Relaxed surfaces of Pr2NiTiO6 (P21/c)

Miller indices refer to the conventional cell with roughly a = 5.5 Å, b = 5.6 Å, c = 9.5 Å, beta = 125.2°. A slab's termination, or an adsorbate's site, needn't be the most stable one. Unless it was free, the lattice is the bulk crystal's, which may come from another functional.

A (111) slab (16 Ni, 96 O, 32 Pr and 16 Ti atoms), relaxed in r2SCAN+U:
160
Lattice="11.0706 0 0 0.2629 15.7133 0 0 0 26.2455" pbc="T T F"
O 1.848 0.003 7.933
O 1.979 7.86 7.933
O 9.313 4.01 8.019
O 7.479 7.678 8.012
O 9.444 11.867 8.019
O 7.611 15.535 8.012
O 3.756 3.963 8.058
O 3.888 11.82 8.058
O 5.393 1.904 8.65
O 5.525 9.76 8.65
Pr 2.789 1.825 8.882
Pr 2.854 5.958 8.917
Pr 2.921 9.682 8.882
Pr 2.986 13.815 8.917
Pr 8.242 1.679 9.007
O 10.707 1.895 8.993
Ti 10.794 3.852 9.02
O 0.443 5.657 9.024
Ni 0.277 7.763 8.972
Ni 5.776 7.799 9.028
Pr 8.374 9.536 9.007
O 10.838 9.752 8.993
Ti 10.926 11.709 9.02
O 0.574 13.514 9.024
Ni 0.409 15.62 8.972
Ni 5.908 15.655 9.028
Ti 5.3 3.701 9.076
Pr 8.113 5.767 9.1
Ti 5.432 11.557 9.076
Pr 8.244 13.624 9.1
O 5.579 5.717 9.268
O 5.711 13.574 9.268
O 7.116 3.609 9.905
O 7.248 11.465 9.905
O 3.869 0.11 10.146
O 1.514 3.4 10.097
O 9.545 7.447 10.134
O 4.001 7.967 10.146
O 1.645 11.256 10.096
O 9.677 15.304 10.134
O 6.755 0.287 10.643
O 9.963 4.092 10.639
O 6.887 8.144 10.643
O 10.094 11.949 10.639
O 1.132 0.116 10.702
O 4.453 3.541 10.695
O 1.263 7.972 10.702
O 4.584 11.398 10.695
O 2.771 5.809 11.303
O 2.903 13.666 11.303
Pr 0.112 2.056 11.62
Pr 0.202 5.908 11.566
Pr 0.244 9.912 11.62
Pr 0.334 13.764 11.566
O 8.752 1.79 11.732
Ni 2.74 3.797 11.738
Ni 8.253 3.805 11.694
O 7.871 5.831 11.687
Ti 8.426 7.736 11.727
O 8.883 9.647 11.732
Ni 2.872 11.653 11.738
Ni 8.384 11.662 11.694
O 8.003 13.687 11.687
Ti 8.558 15.592 11.727
Pr 5.49 5.546 11.801
Ti 2.882 7.703 11.773
Pr 5.622 13.403 11.801
Ti 3.013 15.56 11.773
Pr 5.372 1.666 11.938
Pr 5.503 9.523 11.938
O 2.788 1.759 12.172
O 2.919 9.616 12.172
O 4.496 7.451 12.821
O 4.628 15.308 12.821
O 6.608 3.48 12.892
O 1.081 4.092 12.902
O 9.906 7.302 12.904
O 6.74 11.336 12.892
O 1.213 11.949 12.902
O 10.037 15.158 12.904
O 4.011 4.201 13.342
O 1.765 7.41 13.344
O 4.143 12.058 13.342
O 1.896 15.267 13.344
O 7.177 0.166 13.354
O 9.42 4.052 13.425
O 7.309 8.023 13.354
O 9.552 11.908 13.425
O 10.997 1.887 14.074
O 11.129 9.743 14.074
Pr 8.414 1.98 14.307
Pr 8.545 9.836 14.307
Pr 8.427 5.956 14.445
Pr 8.558 13.813 14.445
O 5.034 1.856 14.513
Ti 5.491 3.767 14.518
Ti 11.035 3.799 14.472
Ni 11.177 7.706 14.507
O 5.165 9.713 14.513
Ti 5.622 11.623 14.518
Ti 11.167 11.656 14.472
Ni 11.308 15.563 14.507
Pr 2.603 1.59 14.625
O 6.045 5.672 14.559
Ni 5.664 7.698 14.552
Pr 2.734 9.447 14.625
O 6.177 13.529 14.559
Ni 5.795 15.554 14.552
Pr 2.644 5.595 14.68
Pr 2.776 13.451 14.68
O 11.146 5.693 14.942
O 11.277 13.55 14.942
O 1.583 3.53 15.543
O 1.715 11.387 15.543
O 9.333 0.105 15.551
O 7.03 3.359 15.603
O 3.954 7.41 15.606
O 9.464 7.961 15.551
O 7.162 11.216 15.603
O 4.086 15.267 15.606
O 1.201 0.246 16.149
O 9.916 3.536 16.099
O 4.372 4.055 16.111
O 1.333 8.103 16.149
O 10.048 11.393 16.099
O 4.503 11.912 16.111
O 6.669 0.037 16.341
O 6.8 7.894 16.341
O 8.338 5.785 16.977
O 8.469 13.642 16.978
Pr 5.804 5.735 17.145
Pr 5.936 13.592 17.145
Pr 5.543 1.967 17.238
Ni 8.141 3.704 17.218
O 2.403 5.845 17.222
Ti 3.123 7.65 17.226
Ti 8.616 7.802 17.17
Pr 5.674 9.823 17.238
Ni 8.272 11.56 17.218
O 2.535 13.702 17.222
Ti 3.254 15.507 17.226
Ti 8.748 15.659 17.17
O 3.079 1.75 17.253
Ni 2.569 3.739 17.274
Pr 11.063 5.545 17.328
O 3.21 9.607 17.252
Ni 2.7 11.596 17.274
Pr 11.194 13.401 17.328
Pr 10.996 1.821 17.363
Pr 11.127 9.677 17.363
O 8.392 1.742 17.596
O 8.524 9.599 17.596
O 6.437 3.824 18.234
O 4.604 7.492 18.226
O 10.16 7.539 18.187
O 6.569 11.681 18.234
O 4.736 15.349 18.226
O 10.292 15.396 18.187
O 0.867 3.643 18.313
O 0.999 11.499 18.313

A (010) slab (8 Ni, 48 O, 16 Pr and 8 Ti atoms), relaxed in r2SCAN+U:
80
Lattice="9.5396 0 0 3.2291 8.9963 0 0 0 26.4175" pbc="T T F"
O 3.58 1.447 8.022
O 9.964 5.945 8.022
O 7.081 3.696 8.078
O 3.925 8.195 8.078
O 9.747 2.973 8.777
Pr 4.814 3.2 8.802
O 6.592 7.471 8.777
Pr 11.198 7.699 8.802
Ni 4.619 0.065 9.013
Ni 11.004 4.564 9.013
O 6.25 1.366 9.075
Ti 7.979 2.443 9.096
O 3.094 5.864 9.075
Ti 4.824 6.941 9.096
Pr 1.635 1.127 9.166
Pr 8.019 5.626 9.166
O 8.596 0.782 10.042
O 5.441 5.28 10.042
O 2.796 3.33 10.197
O 9.181 7.828 10.197
O 3.849 0.738 10.737
O 7.673 3.331 10.672
O 10.233 5.236 10.737
O 4.517 7.83 10.672
Pr 6.438 1.001 11.478
Pr 3.282 5.499 11.478
O 1.392 1.512 11.673
O 7.777 6.01 11.673
Ni 0.015 0.021 11.757
Ti 3.171 2.219 11.785
O 5.025 2.968 11.811
Ni 6.399 4.519 11.757
Ti 9.555 6.717 11.785
O 11.41 7.466 11.811
Pr 9.58 3.411 12.173
Pr 6.425 7.909 12.173
O 2.587 3.703 12.937
O 8.971 8.201 12.937
O 8.332 1.152 12.992
O 5.177 5.651 12.992
O 3.562 1.152 13.425
O 9.946 5.65 13.425
O 7.356 3.703 13.48
O 4.201 8.201 13.48
Pr 4.811 3.411 14.244
Pr 11.195 7.909 14.244
Ti 7.94 2.219 14.633
O 9.795 2.968 14.606
Ti 4.785 6.717 14.633
O 6.64 7.466 14.606
Ni 4.785 0.021 14.661
O 6.162 1.512 14.744
Ni 1.629 4.519 14.661
O 3.007 6.01 14.744
Pr 1.668 1.001 14.939
Pr 8.052 5.499 14.939
O 8.619 0.738 15.68
O 2.903 3.332 15.746
O 5.464 5.236 15.68
O 9.287 7.83 15.746
O 7.566 3.33 16.221
O 4.411 7.828 16.221
O 3.826 0.782 16.375
O 10.21 5.28 16.375
Pr 6.405 1.127 17.252
O 1.48 1.366 17.343
Ti 3.209 2.443 17.321
Pr 3.25 5.626 17.252
O 7.864 5.864 17.343
Ti 9.594 6.941 17.321
Ni 9.389 0.065 17.404
Ni 6.234 4.564 17.404
O 4.978 2.973 17.641
Pr 9.583 3.2 17.615
O 11.362 7.471 17.641
Pr 6.428 7.699 17.615
O 2.311 3.696 18.34
O 8.695 8.194 18.34
O 8.35 1.447 18.395
O 5.194 5.945 18.395

A (11-3) slab (16 Ni, 96 O, 32 Pr and 16 Ti atoms), relaxed in r2SCAN+U:
160
Lattice="11.0867 0 0 -0.2304 15.7138 0 0 0 26.3619" pbc="T T F"
O 6.358 3.877 8.029
O 6.243 11.734 8.029
O 10.053 0.159 8.115
O 0.737 3.998 8.101
O 4.389 7.786 8.075
O 9.938 8.016 8.114
O 0.622 11.855 8.101
O 4.274 15.643 8.075
O 8.093 6.051 8.733
O 7.977 13.908 8.733
Pr 5.619 5.869 8.928
Pr 5.504 13.726 8.929
Pr 5.549 1.995 8.99
Pr 5.433 9.853 8.99
Ti 2.994 0.034 9.122
Ti 8.535 0.007 9.143
O 3.1 2.02 9.119
Pr 10.924 2.197 9.133
Ni 2.473 4.007 9.052
Ni 8.06 4.046 9.056
Pr -0.069 6.017 9.086
O 2.337 6.072 9.074
Ti 2.879 7.891 9.122
Ti 8.419 7.864 9.143
O 2.985 9.877 9.119
Pr 10.809 10.054 9.133
Ni 2.358 11.864 9.052
Ni 7.944 11.903 9.056
Pr -0.184 13.874 9.087
O 2.221 13.929 9.074
O 8.327 1.999 9.311
O 8.212 9.856 9.311
O 1.182 0.396 10.015
O 6.585 7.807 10.017
O 1.067 8.253 10.015
O 6.47 15.664 10.017
O 9.844 4.234 10.199
O 4.269 4.387 10.246
O 9.728 12.09 10.199
O 4.154 12.243 10.246
O 9.328 7.594 10.694
O 3.715 7.713 10.744
O 9.213 15.451 10.694
O 3.6 15.57 10.744
O 1.504 3.753 10.787
O 7.036 4.25 10.76
O 1.388 11.61 10.787
O 6.921 12.107 10.76
O 5.401 2.125 11.37
O 5.286 9.982 11.37
Pr 2.839 1.964 11.641
Pr 2.724 9.82 11.641
Pr 2.724 5.749 11.716
Pr 2.609 13.606 11.716
Ni 0.019 0.115 11.763
Ni 5.56 0.123 11.775
O 10.58 2.12 11.775
Pr 8.165 2.264 11.833
Ti 5.423 4.03 11.825
Ti 10.935 4.02 11.817
O 0.316 5.945 11.792
Ni -0.096 7.972 11.762
Ni 5.445 7.98 11.775
O 10.465 9.977 11.775
Pr 8.05 10.122 11.833
Ti 5.307 11.887 11.825
Ti 10.819 11.877 11.817
O 0.201 13.802 11.792
Pr 8.037 6.081 11.959
Pr 7.922 13.938 11.959
O 5.49 5.953 12.216
O 5.374 13.809 12.216
O 7.258 0.339 12.896
O 3.823 3.792 12.897
O 9.352 4.334 12.901
O 7.143 8.196 12.896
O 3.708 11.649 12.897
O 9.236 12.191 12.901
O 1.576 0.522 13.026
O 1.461 8.378 13.026
O 6.597 3.637 13.336
O 6.481 11.494 13.336
O 4.35 0.367 13.465
O 0.915 3.82 13.465
O 9.793 7.682 13.461
O 4.234 8.224 13.465
O 0.8 11.677 13.466
O 9.678 15.539 13.461
O 2.568 6.063 14.146
O 2.453 13.92 14.146
Pr 0.02 5.935 14.403
Pr -0.095 13.791 14.403
Ti 2.75 0.129 14.537
Ti 8.325 0.139 14.545
Pr 0.008 1.894 14.529
Ti 2.635 7.986 14.537
Ti 8.21 7.996 14.545
Pr -0.107 9.751 14.529
O 8.679 2.039 14.587
Ni 2.613 4.036 14.587
Ni 8.154 4.044 14.599
O 7.742 6.071 14.57
Pr 5.334 6.267 14.645
O 8.564 9.896 14.587
Ni 2.498 11.893 14.587
Ni 8.038 11.901 14.599
O 7.626 13.928 14.57
Pr 5.218 14.124 14.645
Pr 5.334 2.195 14.721
Pr 5.219 10.052 14.721
O 2.772 2.033 14.992
O 2.657 9.89 14.992
O 6.669 0.405 15.575
O 4.342 4.303 15.618
O 1.021 7.765 15.602
O 6.554 8.262 15.575
O 4.227 12.16 15.618
O 0.906 15.622 15.602
O 9.816 4.422 15.667
O 9.701 12.278 15.668
O 3.788 7.629 16.116
O 3.673 15.486 16.116
O 9.301 7.782 16.163
O 9.186 15.639 16.163
O 6.99 3.763 16.347
O 1.473 4.208 16.345
O 6.875 11.62 16.347
O 1.358 12.065 16.345
O 10.932 2.16 17.051
O 10.817 10.017 17.051
Pr 8.336 1.962 17.229
O 5.072 2.139 17.243
Ti 5.179 4.125 17.24
Ti 10.725 4.152 17.219
Pr 8.221 9.819 17.229
O 4.957 9.996 17.243
Ti 5.064 11.982 17.24
Ti 10.61 12.009 17.219
Ni 0.113 0.113 17.306
Ni 5.7 0.152 17.31
O 5.721 5.944 17.288
Pr 8.126 5.999 17.275
Ni -0.002 7.97 17.306
Ni 5.585 8.009 17.31
O 5.606 13.801 17.288
Pr 8.011 13.855 17.276
Pr 2.624 2.163 17.372
Pr 2.439 6.146 17.433
Pr 2.509 10.02 17.372
Pr 2.324 14.003 17.433
O -0.035 5.965 17.628
O -0.15 13.821 17.629
O 9.206 4 18.247
O 9.091 11.857 18.247
O 7.436 0.161 18.261
O 1.815 0.281 18.333
O 3.669 4.23 18.287
O 7.321 8.018 18.261
O 1.7 8.138 18.333
O 3.554 12.086 18.287

A (10-1) slab (8 Ni, 48 O, 16 Pr and 8 Ti atoms), relaxed in r2SCAN+U:
80
Lattice="5.6174 0 0 0 15.6196 0 0 0 26.1785" pbc="T T F"
O 3.682 0.159 8.016
O 3.682 7.969 8.016
O 3.859 3.816 8.086
O 3.859 11.626 8.085
O 5.592 5.836 8.668
O 5.592 13.645 8.667
Pr 2.671 1.957 8.93
Pr 2.671 9.767 8.93
Ni 5.441 0.026 8.985
Ti 5.437 4.008 9.049
Pr 3.054 5.979 8.968
Ni 5.441 7.836 8.985
Ti 5.437 11.818 9.049
Pr 3.054 13.789 8.968
O 0.206 2.052 9.167
O 0.206 9.862 9.166
O 1.598 4.239 10.037
O 1.598 12.049 10.037
O 1.639 7.57 10.197
O 1.638 15.38 10.197
O 4.543 4.199 10.639
O 4.543 12.009 10.639
O 4.44 7.48 10.683
O 4.44 15.29 10.683
O 3.025 1.917 11.231
O 3.025 9.727 11.231
Pr 0.345 5.876 11.628
Pr 0.345 13.686 11.628
Pr 5.443 1.948 11.697
Ni 2.82 3.905 11.703
Pr 5.443 9.757 11.697
Ni 2.82 11.715 11.703
Ti 2.833 0.032 11.76
Ti 2.833 7.842 11.76
O 2.72 5.934 12.171
O 2.72 13.744 12.171
O 1.268 0.411 12.85
O 1.268 8.221 12.85
O 1.171 3.553 12.883
O 1.171 11.363 12.883
O 3.98 0.392 13.295
O 4.077 3.533 13.329
O 3.98 8.202 13.295
O 4.077 11.343 13.329
O 5.529 5.82 14.008
O 5.529 13.63 14.008
Ti 0.024 3.913 14.418
Ti 0.024 11.723 14.418
Ni 0.012 0.04 14.475
Pr 2.634 1.997 14.481
Ni 0.012 7.85 14.475
Pr 2.634 9.807 14.481
Pr 3.154 5.879 14.551
Pr 3.154 13.688 14.551
O 0.216 2.028 14.948
O 0.216 9.838 14.948
O 1.632 4.275 15.496
O 1.734 7.555 15.539
O 1.632 12.084 15.496
O 1.734 15.365 15.539
O 4.447 4.185 15.981
O 4.447 11.994 15.981
O 4.407 7.515 16.141
O 4.407 15.325 16.141
O 3.015 1.893 17.012
O 3.015 9.702 17.012
Ti 2.628 7.747 17.13
Ti 2.628 15.557 17.13
Pr 5.48 1.988 17.248
Ni 2.633 3.919 17.194
Pr 0.246 5.776 17.211
Pr 5.48 9.798 17.248
Ni 2.632 11.729 17.194
Pr 0.246 13.586 17.211
O 2.784 5.919 17.511
O 2.784 13.729 17.511
O 1.051 0.128 18.093
O 1.051 7.938 18.093
O 0.873 3.785 18.163
O 0.873 11.595 18.163
